Relaxed structures from a DFT study of Ni(tmeda)Cl2 adsorbed on Ni/Si-terminated NiSi(111) precovered with 2.6 Si per nm²

They can include metastable forms and reference structures, such as a clean host or a free molecule. Learned potentials proposed many of the starting structures, and made any amorphous part.

A slab (C6Cl2H16N2Ni57Si68, net moment 0.4 μB), relaxed in rev-vdW-DF2 with the first 68 atoms held:
151
Lattice="12.7812 0 0 -2.3901 12.0786 0 0 0 27.5" pbc="T T F"
Si 12.391 1.375 6
Si 5.402 4.395 6
Si 11.195 7.415 6
Si 4.207 10.434 6
Ni 7.761 0.351 6.214
Ni 0.773 3.371 6.214
Ni 6.566 6.391 6.214
Ni -0.422 9.41 6.214
Si 2.795 2.331 6.349
Si 8.588 5.351 6.349
Si 1.6 8.37 6.349
Si 7.393 11.39 6.349
Si 8.068 2.721 6.425
Si 1.08 5.741 6.425
Si 6.873 8.76 6.425
Si -0.115 11.78 6.425
Ni 10.09 1.681 6.56
Ni 3.102 4.701 6.56
Ni 8.895 7.721 6.56
Ni 1.907 10.74 6.56
Si 5.46 0.657 6.774
Si 11.253 3.677 6.774
Si 4.265 6.697 6.774
Si 10.058 9.716 6.774
Ni 4.741 2.824 7.511
Ni 10.534 5.844 7.511
Ni 3.546 8.863 7.511
Ni 9.339 11.883 7.511
Ni 1.213 1.257 7.78
Ni 7.007 4.277 7.78
Ni 0.018 7.296 7.78
Ni 5.811 10.316 7.78
Si 7.483 0.404 8.517
Si 0.494 3.424 8.517
Si 6.288 6.443 8.517
Si -0.701 9.463 8.517
Ni 8.646 2.4 8.731
Ni 1.658 5.42 8.731
Ni 7.451 8.439 8.731
Ni 0.463 11.459 8.731
Si 10.668 1.36 8.866
Si 3.16 1.75 8.942
Si 3.68 4.379 8.866
Si 8.953 4.77 8.942
Si 9.473 7.399 8.866
Si 1.965 7.789 8.942
Si 2.485 10.419 8.866
Si 7.758 10.809 8.942
Ni 5.182 0.71 9.077
Ni 10.975 3.73 9.077
Ni 3.987 6.749 9.077
Ni 9.78 9.769 9.077
Si 6.345 2.706 9.291
Si -0.643 5.725 9.291
Si 5.15 8.745 9.291
Si -1.838 11.765 9.291
Ni -0.167 1.853 10.028
Ni 5.627 4.873 10.028
Ni -1.362 7.892 10.028
Ni 4.432 10.912 10.028
Ni 9.087 0.286 10.296
Ni 2.099 3.305 10.296
Ni 7.892 6.325 10.296
Ni 0.903 9.345 10.296
Si 8.368 2.453 11.033
Si 1.38 5.472 11.033
Si 7.173 8.492 11.033
Si 0.185 11.512 11.033
Ni 3.736 1.428 11.235
Ni 9.539 4.454 11.245
Ni 2.549 7.465 11.237
Ni 8.329 10.485 11.262
Si 5.746 0.369 11.411
Si 11.035 0.778 11.435
Si 11.566 3.405 11.414
Si 4.547 6.398 11.413
Si 9.833 6.829 11.448
Si 10.354 9.442 11.403
Si 2.853 9.828 11.448
Si 4.042 3.793 11.454
Ni 6.066 2.749 11.609
Ni -0.919 5.779 11.6
Ni 4.876 8.781 11.605
Ni -2.118 11.814 11.603
Si 1.448 1.735 11.805
Si 7.251 4.733 11.791
Si 0.259 7.769 11.8
Si 6.032 10.782 11.817
Ni 6.502 6.894 12.489
Ni -0.479 9.951 12.547
Ni 7.692 0.882 12.552
Ni 0.719 3.914 12.553
Ni 9.933 2.321 12.775
Ni 2.931 5.323 12.817
Ni 1.725 11.344 12.806
Ni 8.739 8.34 12.858
Si 3.473 1.442 13.575
Si 9.26 4.445 13.595
Si 2.245 7.481 13.573
Si 8.084 10.504 13.605
Ni 11.492 0.483 13.719
Ni 4.489 3.489 13.73
Ni 10.273 6.487 13.699
Ni 3.299 9.51 13.726
Si -1.889 11.255 13.93
Ni 1.072 1.601 14.014
Si 6.297 2.21 14.01
Si 11.923 2.793 14.03
Ni 6.843 4.595 13.991
Si -0.701 5.231 13.99
Si 4.936 5.807 14.005
Ni -0.165 7.651 13.992
Si 5.13 8.238 14.005
Ni 5.667 10.724 14.033
Si 3.684 11.844 13.972
Si 10.653 8.795 14.149
Si 9.3 0.623 14.251
Si 2.273 3.565 14.348
Si 8.034 6.551 14.298
Si 1.071 9.595 14.344
Si 0.219 11.776 14.94
Si 8.425 2.729 15.011
Si 1.426 5.736 14.954
Si 7.258 8.702 14.971
Cl 10.022 8.914 16.456
Cl 6.042 10.904 16.506
Ni 7.998 9.823 16.765
H 11.281 0.863 17.116
H 7.487 6.659 17.505
H 5.499 7.996 17.718
H -2.092 11.494 17.703
H 9.665 0.645 17.833
C 10.739 0.545 18.019
H 9.006 7.171 18.277
N 8.689 11.216 18.317
C 7.916 7.148 18.391
N 7.39 8.52 18.491
C 5.924 8.448 18.624
C 10.138 11.169 18.595
H 5.493 9.45 18.731
H 10.467 10.153 18.838
H 11.031 1.2 18.862
H 7.649 6.557 19.289
H 6.87 11.053 19.337
H 10.383 11.845 19.437
H 5.646 7.831 19.502
C 7.914 10.74 19.487
C 7.992 9.227 19.642
H 9.042 8.91 19.715
H 8.277 11.228 20.414
H 7.498 8.926 20.588

A slab (C6Cl2H16N2Ni57Si68, net moment 0.5 μB), relaxed in rev-vdW-DF2 with the first 68 atoms held:
151
Lattice="12.7812 0 0 -2.3901 12.0786 0 0 0 27.5" pbc="T T F"
Si 12.391 1.375 6
Si 5.402 4.395 6
Si 11.195 7.415 6
Si 4.207 10.434 6
Ni 7.761 0.351 6.214
Ni 0.773 3.371 6.214
Ni 6.566 6.391 6.214
Ni -0.422 9.41 6.214
Si 2.795 2.331 6.349
Si 8.588 5.351 6.349
Si 1.6 8.37 6.349
Si 7.393 11.39 6.349
Si 8.068 2.721 6.425
Si 1.08 5.741 6.425
Si 6.873 8.76 6.425
Si -0.115 11.78 6.425
Ni 10.09 1.681 6.56
Ni 3.102 4.701 6.56
Ni 8.895 7.721 6.56
Ni 1.907 10.74 6.56
Si 5.46 0.657 6.774
Si 11.253 3.677 6.774
Si 4.265 6.697 6.774
Si 10.058 9.716 6.774
Ni 4.741 2.824 7.511
Ni 10.534 5.844 7.511
Ni 3.546 8.863 7.511
Ni 9.339 11.883 7.511
Ni 1.213 1.257 7.78
Ni 7.007 4.277 7.78
Ni 0.018 7.296 7.78
Ni 5.811 10.316 7.78
Si 7.483 0.404 8.517
Si 0.494 3.424 8.517
Si 6.288 6.443 8.517
Si -0.701 9.463 8.517
Ni 8.646 2.4 8.731
Ni 1.658 5.42 8.731
Ni 7.451 8.439 8.731
Ni 0.463 11.459 8.731
Si 10.668 1.36 8.866
Si 3.16 1.75 8.942
Si 3.68 4.379 8.866
Si 8.953 4.77 8.942
Si 9.473 7.399 8.866
Si 1.965 7.789 8.942
Si 2.485 10.419 8.866
Si 7.758 10.809 8.942
Ni 5.182 0.71 9.077
Ni 10.975 3.73 9.077
Ni 3.987 6.749 9.077
Ni 9.78 9.769 9.077
Si 6.345 2.706 9.291
Si -0.643 5.725 9.291
Si 5.15 8.745 9.291
Si -1.838 11.765 9.291
Ni -0.167 1.853 10.028
Ni 5.627 4.873 10.028
Ni -1.362 7.892 10.028
Ni 4.432 10.912 10.028
Ni 9.087 0.286 10.296
Ni 2.099 3.305 10.296
Ni 7.892 6.325 10.296
Ni 0.903 9.345 10.296
Si 8.368 2.453 11.033
Si 1.38 5.472 11.033
Si 7.173 8.492 11.033
Si 0.185 11.512 11.033
Ni 9.529 4.448 11.234
Ni 2.551 7.474 11.245
Ni 8.342 10.485 11.237
Ni 3.73 1.428 11.265
Si 5.753 0.382 11.402
Si 11.036 0.77 11.447
Si 11.54 3.391 11.409
Si 4.046 3.799 11.435
Si 4.578 6.425 11.414
Si 10.341 9.418 11.414
Si 9.835 6.812 11.454
Si 2.844 9.849 11.45
Ni 6.065 2.755 11.601
Ni -0.922 5.769 11.609
Ni 4.874 8.799 11.6
Ni -2.113 11.8 11.604
Si 1.433 1.723 11.819
Si 7.241 4.754 11.804
Si 0.262 7.754 11.793
Si 6.052 10.787 11.8
Ni 7.703 0.889 12.542
Ni -0.485 9.914 12.492
Ni 0.704 3.903 12.555
Ni 6.512 6.934 12.553
Ni 9.907 2.286 12.805
Ni 2.946 5.343 12.775
Ni 8.724 8.343 12.816
Ni 1.749 11.361 12.86
Si 3.49 1.446 13.616
Si 9.267 4.463 13.574
Si 2.272 7.467 13.594
Si 8.037 10.501 13.574
Ni 11.48 0.453 13.723
Ni 4.507 3.504 13.718
Ni 10.283 6.511 13.731
Ni 3.285 9.509 13.702
Si 6.302 2.2 13.923
Ni 1.067 1.672 14.035
Si 11.864 2.787 13.966
Ni 6.866 4.624 14.013
Si -0.69 5.232 14.012
Si 4.935 5.814 14.031
Ni -0.145 7.617 13.993
Si 5.094 8.253 13.99
Si 10.729 8.828 14.004
Ni 5.628 10.673 13.993
Si -1.86 11.26 14.002
Si 3.666 11.82 14.149
Si 9.252 0.538 14.343
Si 2.317 3.645 14.252
Si 8.067 6.587 14.348
Si 1.048 9.572 14.308
Si 8.405 2.722 14.943
Si 1.439 5.75 15.01
Si 7.219 8.757 14.956
Si 0.264 11.72 14.971
Cl 1.398 1.855 16.483
Cl 3.031 11.961 16.46
Ni 3.385 0.82 16.733
H 5.403 3.393 16.984
H 3.171 4.002 17.551
H -1.097 10.491 17.576
H 6.186 1.98 17.739
H 1.203 9.836 17.788
C 5.472 2.794 17.904
N 4.136 2.25 18.228
H -1.662 12.046 18.238
C -0.995 11.194 18.416
C 3.245 3.404 18.468
N 0.403 11.654 18.495
H 2.234 3.078 18.735
H 5.836 3.441 18.725
C 1.265 10.473 18.681
H 2.311 10.77 18.812
H 5.098 0.747 19.323
H 3.656 4.033 19.282
H -1.292 10.676 19.349
C 4.212 1.391 19.433
C 2.961 0.54 19.603
H 2.069 1.182 19.621
H 0.936 9.893 19.566
H 4.367 2.011 20.34
H 3 0.012 20.578

A slab (C6Cl2H16N2Ni57Si68), relaxed in rev-vdW-DF2 with the first 68 atoms held:
151
Lattice="12.7812 0 0 -2.3901 12.0786 0 0 0 27.5" pbc="T T F"
Si 12.391 1.375 6
Si 5.402 4.395 6
Si 11.195 7.415 6
Si 4.207 10.434 6
Ni 7.761 0.351 6.214
Ni 0.773 3.371 6.214
Ni 6.566 6.391 6.214
Ni -0.422 9.41 6.214
Si 2.795 2.331 6.349
Si 8.588 5.351 6.349
Si 1.6 8.37 6.349
Si 7.393 11.39 6.349
Si 8.068 2.721 6.425
Si 1.08 5.741 6.425
Si 6.873 8.76 6.425
Si -0.115 11.78 6.425
Ni 10.09 1.681 6.56
Ni 3.102 4.701 6.56
Ni 8.895 7.721 6.56
Ni 1.907 10.74 6.56
Si 5.46 0.657 6.774
Si 11.253 3.677 6.774
Si 4.265 6.697 6.774
Si 10.058 9.716 6.774
Ni 4.741 2.824 7.511
Ni 10.534 5.844 7.511
Ni 3.546 8.863 7.511
Ni 9.339 11.883 7.511
Ni 1.213 1.257 7.78
Ni 7.007 4.277 7.78
Ni 0.018 7.296 7.78
Ni 5.811 10.316 7.78
Si 7.483 0.404 8.517
Si 0.494 3.424 8.517
Si 6.288 6.443 8.517
Si -0.701 9.463 8.517
Ni 8.646 2.4 8.731
Ni 1.658 5.42 8.731
Ni 7.451 8.439 8.731
Ni 0.463 11.459 8.731
Si 10.668 1.36 8.866
Si 3.16 1.75 8.942
Si 3.68 4.379 8.866
Si 8.953 4.77 8.942
Si 9.473 7.399 8.866
Si 1.965 7.789 8.942
Si 2.485 10.419 8.866
Si 7.758 10.809 8.942
Ni 5.182 0.71 9.077
Ni 10.975 3.73 9.077
Ni 3.987 6.749 9.077
Ni 9.78 9.769 9.077
Si 6.345 2.706 9.291
Si -0.643 5.725 9.291
Si 5.15 8.745 9.291
Si -1.838 11.765 9.291
Ni -0.167 1.853 10.028
Ni 5.627 4.873 10.028
Ni -1.362 7.892 10.028
Ni 4.432 10.912 10.028
Ni 9.087 0.286 10.296
Ni 2.099 3.305 10.296
Ni 7.892 6.325 10.296
Ni 0.903 9.345 10.296
Si 8.368 2.453 11.033
Si 1.38 5.472 11.033
Si 7.173 8.492 11.033
Si 0.185 11.512 11.033
Ni 3.747 1.426 11.247
Ni 9.538 4.454 11.209
Ni 2.543 7.461 11.238
Ni 8.335 10.491 11.233
Si 5.781 0.392 11.418
Si 11.575 3.411 11.408
Si 4.046 3.813 11.45
Si 4.557 6.418 11.408
Si 9.834 6.816 11.444
Si 10.353 9.432 11.426
Si 2.851 9.838 11.431
Si 11.024 0.776 11.468
Ni 6.067 2.773 11.634
Ni -0.926 5.776 11.607
Ni 4.869 8.801 11.6
Ni -2.123 11.817 11.618
Si 1.441 1.734 11.794
Si 7.229 4.758 11.799
Si 0.247 7.771 11.803
Si 6.022 10.831 11.836
Ni -0.486 9.947 12.547
Ni 7.709 0.933 12.59
Ni 0.729 3.921 12.562
Ni 6.492 6.947 12.556
Ni 9.973 2.341 12.752
Ni 8.726 8.33 12.812
Ni 1.731 11.331 12.794
Ni 2.955 5.321 12.854
Si 9.177 4.409 13.526
Si 7.995 10.491 13.516
Si 3.465 1.407 13.569
Si 2.262 7.458 13.565
Ni 4.467 3.466 13.713
Ni 10.242 6.461 13.722
Ni 3.265 9.506 13.714
Ni 11.432 0.427 13.774
Si 5.033 8.184 13.916
Si 3.766 11.786 13.941
Ni 1.049 1.552 13.993
Si 11.904 2.736 14.024
Ni 6.823 4.612 13.993
Si -0.756 5.161 13.987
Ni -0.14 7.592 14.007
Si 10.718 8.789 14.036
Si -1.931 11.223 13.999
Si 6.181 2.114 14.116
Ni 5.665 10.557 14.062
Si 2.259 3.515 14.343
Si 4.86 5.73 14.336
Si 8.027 6.537 14.283
Si 1.054 9.565 14.335
Si 8.559 2.184 14.534
Si 1.381 5.67 14.873
Si 7.184 8.688 14.87
Si 0.213 11.733 14.915
Si 9.466 0.091 15.073
Ni 7.103 3.013 15.955
H 5.374 0.197 16.495
Cl 4.473 6.003 16.491
H 4.165 2.174 16.689
H 8.838 5.829 16.698
H 10.026 3.836 16.768
Cl 7.562 11.755 17.13
H 7.01 0.021 17.197
H 7.164 5.956 17.319
C 6.012 0.451 17.352
N 6.104 1.919 17.483
N 8.071 4.05 17.545
C 8.157 5.526 17.503
C 4.732 2.469 17.583
C 9.452 3.516 17.649
H 4.745 3.565 17.621
H 9.452 2.42 17.68
H 5.56 0.014 18.264
H 4.223 2.069 18.482
H 8.56 5.912 18.46
H 9.945 3.911 18.559
H 7.774 1.574 18.699
C 6.884 2.222 18.707
C 7.283 3.679 18.746
H 6.392 4.325 18.766
H 6.294 1.964 19.609
H 7.865 3.891 19.665

A slab (C6Cl2H16N2Ni57Si68, net moment 0.2 μB), relaxed in rev-vdW-DF2 with the first 68 atoms held:
151
Lattice="12.7812 0 0 -2.3901 12.0786 0 0 0 27.5" pbc="T T F"
Si 12.391 1.375 6
Si 5.402 4.395 6
Si 11.195 7.415 6
Si 4.207 10.434 6
Ni 7.761 0.351 6.214
Ni 0.773 3.371 6.214
Ni 6.566 6.391 6.214
Ni -0.422 9.41 6.214
Si 2.795 2.331 6.349
Si 8.588 5.351 6.349
Si 1.6 8.37 6.349
Si 7.393 11.39 6.349
Si 8.068 2.721 6.425
Si 1.08 5.741 6.425
Si 6.873 8.76 6.425
Si -0.115 11.78 6.425
Ni 10.09 1.681 6.56
Ni 3.102 4.701 6.56
Ni 8.895 7.721 6.56
Ni 1.907 10.74 6.56
Si 5.46 0.657 6.774
Si 11.253 3.677 6.774
Si 4.265 6.697 6.774
Si 10.058 9.716 6.774
Ni 4.741 2.824 7.511
Ni 10.534 5.844 7.511
Ni 3.546 8.863 7.511
Ni 9.339 11.883 7.511
Ni 1.213 1.257 7.78
Ni 7.007 4.277 7.78
Ni 0.018 7.296 7.78
Ni 5.811 10.316 7.78
Si 7.483 0.404 8.517
Si 0.494 3.424 8.517
Si 6.288 6.443 8.517
Si -0.701 9.463 8.517
Ni 8.646 2.4 8.731
Ni 1.658 5.42 8.731
Ni 7.451 8.439 8.731
Ni 0.463 11.459 8.731
Si 10.668 1.36 8.866
Si 3.16 1.75 8.942
Si 3.68 4.379 8.866
Si 8.953 4.77 8.942
Si 9.473 7.399 8.866
Si 1.965 7.789 8.942
Si 2.485 10.419 8.866
Si 7.758 10.809 8.942
Ni 5.182 0.71 9.077
Ni 10.975 3.73 9.077
Ni 3.987 6.749 9.077
Ni 9.78 9.769 9.077
Si 6.345 2.706 9.291
Si -0.643 5.725 9.291
Si 5.15 8.745 9.291
Si -1.838 11.765 9.291
Ni -0.167 1.853 10.028
Ni 5.627 4.873 10.028
Ni -1.362 7.892 10.028
Ni 4.432 10.912 10.028
Ni 9.087 0.286 10.296
Ni 2.099 3.305 10.296
Ni 7.892 6.325 10.296
Ni 0.903 9.345 10.296
Si 8.368 2.453 11.033
Si 1.38 5.472 11.033
Si 7.173 8.492 11.033
Si 0.185 11.512 11.033
Ni 3.744 1.419 11.239
Ni 9.539 4.456 11.249
Ni 2.547 7.467 11.248
Ni 8.342 10.473 11.2
Si 5.758 0.362 11.43
Si 11.037 0.771 11.44
Si 11.548 3.388 11.414
Si 4.551 6.401 11.419
Si 10.346 9.42 11.444
Si 2.857 9.829 11.448
Si 4.043 3.789 11.454
Si 9.835 6.834 11.453
Ni 6.065 2.743 11.609
Ni -0.921 5.77 11.601
Ni 4.887 8.787 11.637
Ni -2.117 11.803 11.602
Si 7.252 4.721 11.737
Si 1.452 1.715 11.795
Si 0.249 7.767 11.801
Si 6.051 10.788 11.78
Ni 7.706 0.882 12.545
Ni 0.713 3.886 12.517
Ni 6.502 6.889 12.545
Ni -0.489 9.944 12.548
Ni 9.925 2.295 12.803
Ni 2.92 5.305 12.817
Ni 1.736 11.343 12.813
Ni 8.719 8.323 12.928
Si 8.079 10.565 13.479
Si 3.45 1.427 13.581
Si 9.295 4.412 13.593
Si 2.254 7.466 13.589
Ni 11.489 0.497 13.719
Ni 4.469 3.463 13.734
Ni 10.308 6.475 13.705
Ni 3.284 9.507 13.729
Ni 6.817 4.535 13.895
Ni 1.059 1.586 14.001
Si 6.267 2.167 13.995
Si 11.923 2.789 14.025
Si -0.65 5.22 13.984
Si 4.903 5.766 14.013
Ni -0.142 7.636 14.008
Si 5.07 8.201 14.018
Ni 5.672 10.66 13.989
Si -1.902 11.253 14.008
Si 3.73 11.816 14.022
Si 10.713 8.818 14.091
Si 8.091 6.465 14.218
Si 9.266 0.534 14.337
Si 2.244 3.559 14.335
Si 1.061 9.595 14.337
Si 7.16 8.925 14.88
Si 8.401 2.686 14.953
Si 1.449 5.751 15.021
Si 0.233 11.77 14.971
Cl 7.931 6.378 16.466
H 4.57 7.903 16.815
Cl 8.446 10.683 16.825
Ni 7.928 8.566 16.935
H 5.102 10.211 17.04
H 5.376 6.673 17.819
C 4.946 7.684 17.825
C 5.404 10.023 18.081
N 5.972 8.67 18.191
H 10.862 8.545 18.253
H 6.154 10.777 18.349
H 4.088 7.713 18.526
H 9.83 6.453 18.61
H 4.515 10.128 18.736
H 10.03 10.059 18.69
N 8.858 8.306 18.872
C 10.158 9.005 18.96
H 8.163 6.313 19.2
C 9.083 6.904 19.275
H 7.903 10.036 19.549
C 6.468 8.416 19.558
H 6.452 7.33 19.728
C 7.873 8.959 19.769
H 10.568 8.925 19.985
H 9.454 6.861 20.316
H 5.786 8.862 20.311
H 8.171 8.818 20.828
